Relaxed surfaces of KSb6Ca11 (P4/nmm)

Miller indices refer to the conventional cell with roughly a = 4.8 Å, c = 50.5 Å. A slab's termination, or an adsorbate's site, needn't be the most stable one. Unless it was free, the lattice is the bulk crystal's, which may come from another functional.

A (101) slab (66 Ca, 6 K and 36 Sb atoms, net moment 6.8 μB), relaxed in r2SCAN+rVV10 with the first 42 atoms held:
108
Lattice="4.7589 0 0 0 51.1025 0 0 0 29.7325" pbc="T T F"
Ca 3.569 9.198 12.245
Ca 1.19 34.303 12.204
Ca 1.19 12.114 12.518
Ca 3.569 37.216 12.476
Ca 1.19 40.132 12.749
Ca 3.569 15.027 12.791
Sb 1.19 43.274 13.043
Sb 3.569 18.165 13.084
Ca 1.19 20.407 13.294
Ca 3.569 45.622 13.262
Sb 1.19 47.627 13.45
Sb 3.569 22.652 13.504
K 1.19 0.151 13.789
Ca 3.569 25.787 13.797
Ca 3.569 3.486 14.101
Ca 1.19 28.701 14.07
Ca 3.569 31.615 14.342
Ca 1.19 6.515 14.384
Sb 3.569 34.748 14.635
Sb 1.19 9.653 14.678
Ca 1.19 36.994 14.845
Ca 3.569 11.893 14.887
Sb 1.19 14.139 15.097
Sb 3.569 39.233 15.055
Ca 3.569 42.372 15.348
Ca 1.19 17.272 15.39
Ca 1.19 45.401 15.631
Ca 3.569 20.186 15.663
Ca 1.19 23.099 15.935
K 3.569 48.735 15.943
Sb 1.19 26.235 16.229
Sb 3.569 1.26 16.283
Ca 3.569 28.479 16.439
Ca 1.19 3.264 16.47
Sb 1.19 30.722 16.648
Sb 3.569 5.613 16.69
Ca 1.19 33.859 16.942
Ca 3.569 8.755 16.984
Ca 3.569 36.772 17.214
Ca 1.19 11.671 17.256
Ca 3.569 14.584 17.529
Ca 1.19 39.689 17.487
Ca 1.19 12.321 7.62
Ca 3.569 45.947 7.879
Ca 1.19 20.813 8.122
Ca 3.569 15.492 8.381
Sb 3.569 18.577 8.539
Sb 1.19 48.052 8.459
Ca 1.19 40.788 8.588
Sb 1.19 43.731 8.551
K 1.19 0.356 8.866
Sb 3.569 22.95 8.935
Ca 1.19 29.167 8.965
Ca 3.569 4.122 9.082
Ca 3.569 25.963 9.344
Ca 3.569 32.159 9.848
Ca 1.19 37.162 9.854
Ca 1.19 7.056 10.018
Sb 1.19 10.12 10.02
Ca 3.569 12.205 10.129
Sb 3.569 35.142 10.15
Sb 3.569 39.593 10.239
Sb 1.19 14.524 10.302
Ca 1.19 17.705 10.594
Ca 3.569 42.941 10.618
Ca 1.19 45.98 10.703
Ca 3.569 20.58 10.851
K 3.569 49.094 11.034
Ca 1.19 23.459 11.123
Sb 3.569 1.76 11.189
Sb 1.19 26.667 11.431
Ca 1.19 3.693 11.539
Ca 3.569 28.893 11.622
Sb 3.569 6.049 11.92
Sb 1.19 31.092 11.85
Sb 1.19 42.838 17.812
Sb 3.569 17.794 17.882
Ca 1.19 19.993 18.111
Ca 3.569 45.194 18.194
Sb 3.569 22.22 18.302
Sb 1.19 47.127 18.543
Ca 3.569 25.428 18.609
K 1.19 50.895 18.698
Ca 1.19 28.307 18.882
Ca 3.569 2.907 19.03
Ca 1.19 5.946 19.115
Ca 3.569 31.181 19.139
Sb 3.569 34.362 19.43
Sb 1.19 9.294 19.494
Sb 1.19 13.744 19.582
Ca 1.19 36.681 19.603
Sb 3.569 38.767 19.712
Ca 3.569 41.831 19.715
Ca 3.569 11.725 19.879
Ca 1.19 16.728 19.885
Ca 1.19 22.924 20.389
Ca 1.19 44.765 20.651
Ca 3.569 19.719 20.767
Sb 1.19 25.936 20.797
K 3.569 48.531 20.866
Ca 3.569 8.098 21.145
Sb 3.569 5.156 21.181
Sb 1.19 30.31 21.194
Sb 3.569 0.835 21.274
Ca 1.19 33.395 21.351
Ca 3.569 28.073 21.611
Ca 1.19 2.94 21.853
Ca 3.569 36.565 22.112

A (115) slab (88 Ca, 8 K and 48 Sb atoms, net moment 7.4 μB), relaxed in r2SCAN+rVV10 with the first 57 atoms held:
144
Lattice="6.7301 0 0 3.365 53.5901 0 0 0 29.2846" pbc="T T F"
K 3.365 47.818 12.119
Sb 3.365 26.549 12.174
Ca 6.73 27.189 12.385
Ca 5.048 32.847 12.484
Ca 8.413 32.847 12.484
Sb 6.73 49.086 12.538
Ca 3.365 38.503 12.583
Sb 3.365 17.586 12.754
Sb 6.73 39.152 12.797
Ca 6.73 18.224 12.965
Ca 1.683 23.882 13.064
Ca 5.048 23.882 13.064
Ca 3.365 29.541 13.163
Sb 3.365 8.623 13.334
Sb 6.73 30.176 13.373
Ca 6.73 9.258 13.545
Ca 1.683 14.917 13.644
Ca 5.048 14.917 13.644
Ca 3.365 20.576 13.743
Sb 6.73 53.237 13.911
Sb 6.73 21.213 13.954
Ca 6.73 0.296 14.125
Ca 1.683 5.953 14.224
Ca 5.048 5.953 14.224
Sb 6.73 43.303 14.17
Ca 3.365 11.61 14.322
Sb 6.73 12.251 14.534
K 3.365 44.571 14.589
Sb 6.73 34.454 14.788
Ca 5.048 50.47 14.768
Ca 8.413 50.47 14.768
Ca 3.365 2.643 14.901
Ca 3.365 35.1 15.001
Sb 6.73 3.289 15.115
Ca 5.048 40.863 15.135
Ca 8.413 40.863 15.135
K 6.73 46.762 15.313
Sb 6.73 25.492 15.369
Ca 3.365 26.133 15.58
Ca 5.048 31.79 15.679
Ca 8.413 31.79 15.679
Sb 3.365 48.03 15.733
Ca 6.73 37.447 15.777
Sb 6.73 16.529 15.949
Sb 3.365 38.096 15.992
Ca 3.365 17.167 16.16
Ca 1.683 22.826 16.259
Ca 5.048 22.826 16.259
Ca 6.73 28.484 16.358
Sb 6.73 7.566 16.529
Sb 3.365 29.12 16.568
Ca 3.365 8.202 16.74
Ca 1.683 13.861 16.839
Ca 5.048 13.861 16.839
Ca 6.73 19.519 16.938
Sb 3.365 20.157 17.149
Sb 3.365 52.181 17.105
Sb 6.73 45.209 7.494
K 3.365 46.612 7.6
Sb 6.73 36.485 8.609
Ca 5.022 43.043 8.582
Ca 8.438 43.043 8.582
K 6.73 48.741 8.623
Ca 3.365 37.148 8.815
Sb 6.73 27.54 9.169
Ca 5.027 33.939 9.168
Ca 8.433 33.939 9.168
Sb 3.365 49.928 9.251
Ca 3.365 28.197 9.371
Ca 6.73 39.376 9.63
Sb 3.365 40.214 9.607
Sb 6.73 18.583 9.749
Ca 1.703 24.989 9.739
Ca 5.027 24.989 9.739
Ca 3.365 19.237 9.953
Ca 6.73 30.448 10.147
Sb 3.365 31.245 10.204
Sb 6.73 9.629 10.327
Ca 1.704 16.029 10.319
Ca 5.027 16.029 10.319
Ca 3.365 10.281 10.533
Ca 6.73 21.489 10.725
Sb 3.365 22.291 10.782
Sb 3.365 44.394 10.842
Ca 1.702 7.079 10.897
Ca 5.028 7.079 10.897
Sb 6.73 0.65 10.951
Ca 3.365 1.392 11.246
K 6.73 45.667 11.192
Ca 6.73 12.531 11.306
Sb 3.365 13.333 11.358
Ca 4.996 51.494 11.375
Ca 8.464 51.494 11.375
Sb 3.365 35.466 11.642
Ca 6.73 36.13 11.824
Ca 6.73 3.573 11.888
Sb 3.365 4.402 11.938
Ca 5.041 41.965 11.865
Ca 8.419 41.965 11.865
Ca 6.73 52.831 17.297
Ca 1.705 4.92 17.437
Ca 5.025 4.92 17.437
Ca 6.73 10.58 17.508
Sb 3.365 42.134 17.602
Sb 3.365 11.241 17.68
K 6.73 43.582 17.826
Sb 3.365 33.353 17.967
Ca 6.73 34.161 18.011
Ca 6.73 1.622 18.073
Ca 5.036 49.355 18.074
Ca 8.424 49.355 18.074
Sb 3.365 2.292 18.258
Ca 4.985 39.559 18.432
Ca 8.475 39.559 18.432
Sb 3.365 24.414 18.542
Ca 6.73 25.216 18.597
K 3.365 45.663 18.726
Ca 3.365 36.381 18.78
Ca 5.027 30.671 19.005
Ca 8.433 30.671 19.005
Sb 6.73 37.053 19.01
Sb 3.365 15.463 19.12
Ca 6.73 16.263 19.174
Ca 3.365 27.466 19.368
Sb 6.73 46.963 19.401
Ca 1.703 21.718 19.584
Ca 5.027 21.718 19.584
Sb 6.73 28.119 19.575
Sb 3.365 6.528 19.708
Ca 6.73 7.314 19.757
Ca 3.365 18.512 19.951
Ca 1.703 12.776 20.158
Ca 5.027 12.776 20.158
Sb 6.73 19.167 20.156
Sb 6.73 51.224 20.251
Ca 3.365 51.972 20.258
Ca 3.365 9.58 20.5
Ca 1.698 3.832 20.744
Ca 5.032 3.832 20.744
Sb 6.73 10.226 20.72
Ca 3.365 0.655 21.085
Sb 6.73 1.287 21.298
Ca 5.085 48.695 21.413
Ca 8.375 48.695 21.413
